Relaxed structures from a DFT study of CH3NH2 adsorbed on Ni(111)

They can include metastable forms and reference structures, such as a clean host or a free molecule. Learned potentials proposed many of the starting structures, and made any amorphous part.

A slab (CH5NNi64, net moment 39.5 μB), relaxed in rev-vdW-DF2 with the first 32 atoms held:
71
Lattice="9.8909 0 0 -4.9455 8.5658 0 0 0 22.5" pbc="T T F"
Ni 0 0 6
Ni 2.473 0 6
Ni 4.946 0 6
Ni 7.418 0 6
Ni -1.236 2.141 6
Ni 1.236 2.141 6
Ni 3.709 2.141 6
Ni 6.182 2.141 6
Ni -2.473 4.283 6
Ni 0 4.283 6
Ni 2.473 4.283 6
Ni 4.946 4.283 6
Ni -3.709 6.424 6
Ni -1.236 6.424 6
Ni 1.236 6.424 6
Ni 3.709 6.424 6
Ni 0 1.428 8.019
Ni 2.473 1.428 8.019
Ni 4.946 1.428 8.019
Ni 7.418 1.428 8.019
Ni -1.236 3.569 8.019
Ni 1.236 3.569 8.019
Ni 3.709 3.569 8.019
Ni 6.182 3.569 8.019
Ni -2.473 5.71 8.019
Ni 0 5.71 8.019
Ni 2.473 5.71 8.019
Ni 4.946 5.71 8.019
Ni -3.709 7.852 8.019
Ni -1.236 7.852 8.019
Ni 1.236 7.852 8.019
Ni 3.709 7.852 8.019
Ni 1.241 0.712 10.024
Ni 6.185 0.712 10.025
Ni 8.658 0.712 10.032
Ni 0.006 2.856 10.026
Ni 7.42 2.855 10.027
Ni -1.232 4.995 10.03
Ni 1.24 4.992 10.028
Ni 3.713 4.994 10.025
Ni 6.186 4.992 10.027
Ni -2.466 7.136 10.026
Ni 0.002 7.137 10.028
Ni 2.476 7.136 10.032
Ni 4.95 7.136 10.032
Ni 3.713 0.728 10.058
Ni 2.49 2.845 10.058
Ni 4.934 2.844 10.06
Ni -1.232 2.141 12.03
Ni 1.218 2.137 12.009
Ni 6.207 2.135 12.012
Ni -2.468 4.283 12.026
Ni 0.002 4.282 12.03
Ni 2.469 4.301 12.014
Ni 4.955 4.301 12.01
Ni -3.704 6.423 12.031
Ni -1.233 6.422 12.03
Ni 1.238 6.423 12.031
Ni 3.713 6.427 12.03
Ni -2.482 8.549 12.008
Ni 0.017 8.549 12.014
Ni -4.945 8.563 12.031
Ni 2.48 8.562 12.031
Ni 3.716 2.143 12.212
N 3.622 2.091 14.224
H 3.558 1.094 14.464
H 2.71 2.501 14.457
H 5.655 2.281 14.77
H 4.736 3.804 14.763
C 4.69 2.739 15.025
H 4.502 2.631 16.105

A slab (CH5NNi64, net moment 39.5 μB), relaxed in rev-vdW-DF2 with the first 32 atoms held:
71
Lattice="9.8909 0 0 -4.9455 8.5658 0 0 0 22.5" pbc="T T F"
Ni 0 0 6
Ni 2.473 0 6
Ni 4.946 0 6
Ni 7.418 0 6
Ni -1.236 2.141 6
Ni 1.236 2.141 6
Ni 3.709 2.141 6
Ni 6.182 2.141 6
Ni -2.473 4.283 6
Ni 0 4.283 6
Ni 2.473 4.283 6
Ni 4.946 4.283 6
Ni -3.709 6.424 6
Ni -1.236 6.424 6
Ni 1.236 6.424 6
Ni 3.709 6.424 6
Ni 0 1.428 8.019
Ni 2.473 1.428 8.019
Ni 4.946 1.428 8.019
Ni 7.418 1.428 8.019
Ni -1.236 3.569 8.019
Ni 1.236 3.569 8.019
Ni 3.709 3.569 8.019
Ni 6.182 3.569 8.019
Ni -2.473 5.71 8.019
Ni 0 5.71 8.019
Ni 2.473 5.71 8.019
Ni 4.946 5.71 8.019
Ni -3.709 7.852 8.019
Ni -1.236 7.852 8.019
Ni 1.236 7.852 8.019
Ni 3.709 7.852 8.019
Ni 1.242 0.714 10.026
Ni 8.657 0.713 10.026
Ni 0.004 2.853 10.031
Ni 2.476 2.85 10.026
Ni 4.95 2.853 10.025
Ni 7.422 2.85 10.028
Ni -1.23 4.995 10.028
Ni 1.238 4.995 10.027
Ni 3.713 4.994 10.031
Ni 6.187 4.994 10.033
Ni -2.468 7.136 10.025
Ni 2.477 7.136 10.025
Ni 4.95 7.137 10.031
Ni 3.726 0.704 10.056
Ni 6.171 0.703 10.059
Ni 0.004 7.153 10.059
Ni 0.004 0 12.029
Ni -1.232 2.141 12.029
Ni 1.239 2.14 12.03
Ni 3.704 2.159 12.009
Ni 6.191 2.157 12.014
Ni -2.468 4.28 12.032
Ni 0.003 4.28 12.03
Ni 2.475 4.28 12.03
Ni 4.949 4.284 12.031
Ni -3.708 6.421 12.031
Ni -1.245 6.408 12.013
Ni 1.252 6.406 12.012
Ni 3.717 6.42 12.028
Ni -2.49 8.561 12.009
Ni 2.497 8.563 12.01
Ni 0.006 8.563 12.213
N 4.857 0.039 14.226
H 4.682 1.023 14.462
H -0.947 8.095 14.465
H 6.901 0.081 14.759
H 1.211 7.03 14.772
C 1.049 8.086 15.025
H 0.856 8.184 16.105
